Relaxed surfaces of SrTe (Fm-3m)

Miller indices refer to the conventional cell with roughly a = 6.7 Å. A slab's termination, or an adsorbate's site, needn't be the most stable one. Unless it was free, the lattice is the bulk crystal's, which may come from another functional.

A (100) slab (3 Sr and 3 Te atoms), relaxed in r2SCAN+rVV10:
6
Lattice="4.7137 0 0 0 4.7137 0 0 0 22.0661" pbc="T T F"
Te 2.357 2.357 7.652
Sr 0 0 7.777
Te 0 0 11.033
Sr 2.357 2.357 11.033
Sr 0 0 14.29
Te 2.357 2.357 14.414

A (100) slab with O added as an adsorbate (1 O, 6 Sr and 6 Te atoms), relaxed in r2SCAN+rVV10 with the first 8 atoms held:
13
Lattice="4.7137 4.7137 0 -4.7137 4.7137 0 0 0 22.0661" pbc="T T F"
Te -2.357 2.357 6.402
Te 2.357 2.357 6.402
Sr 0 0 6.527
Sr 0 4.714 6.527
Te 0 0 9.783
Sr -2.357 2.357 9.783
Sr 2.357 2.357 9.783
Te 0 4.714 9.783
Te -1.988 2.355 13.094
Sr 0.034 5.015 13.091
Sr 0.033 9.121 13.095
Te 1.951 2.354 13.229
O -0.824 7.067 13.745

A (100) slab with S added as an adsorbate (1 S, 6 Sr and 6 Te atoms), relaxed in r2SCAN+rVV10 with the first 8 atoms held:
13
Lattice="4.7137 4.7137 0 -4.7137 4.7137 0 0 0 22.0661" pbc="T T F"
Te -2.357 2.357 6.402
Te 2.357 2.357 6.402
Sr 0 0 6.527
Sr 0 4.714 6.527
Te 0 0 9.783
Sr -2.357 2.357 9.783
Sr 2.357 2.357 9.783
Te 0 4.714 9.783
Te -2.348 2.383 13.062
Te -2.343 6.602 13.098
Sr 0.23 4.519 13.16
Sr 4.504 4.523 13.16
S 2.362 3.529 14.878

A (100) slab (6 Sr and 6 Te atoms), relaxed in r2SCAN+rVV10 with the first 8 atoms held:
12
Lattice="4.7137 4.7137 0 -4.7137 4.7137 0 0 0 22.0661" pbc="T T F"
Te -2.357 2.357 6.402
Te 2.357 2.357 6.402
Sr 0 0 6.527
Sr 0 4.714 6.527
Te 0 0 9.783
Sr -2.357 2.357 9.783
Sr 2.357 2.357 9.783
Te 0 4.714 9.783
Sr -0.017 4.717 13.038
Sr 4.696 4.708 13.037
Te 2.34 2.356 13.163
Te 2.345 7.07 13.166
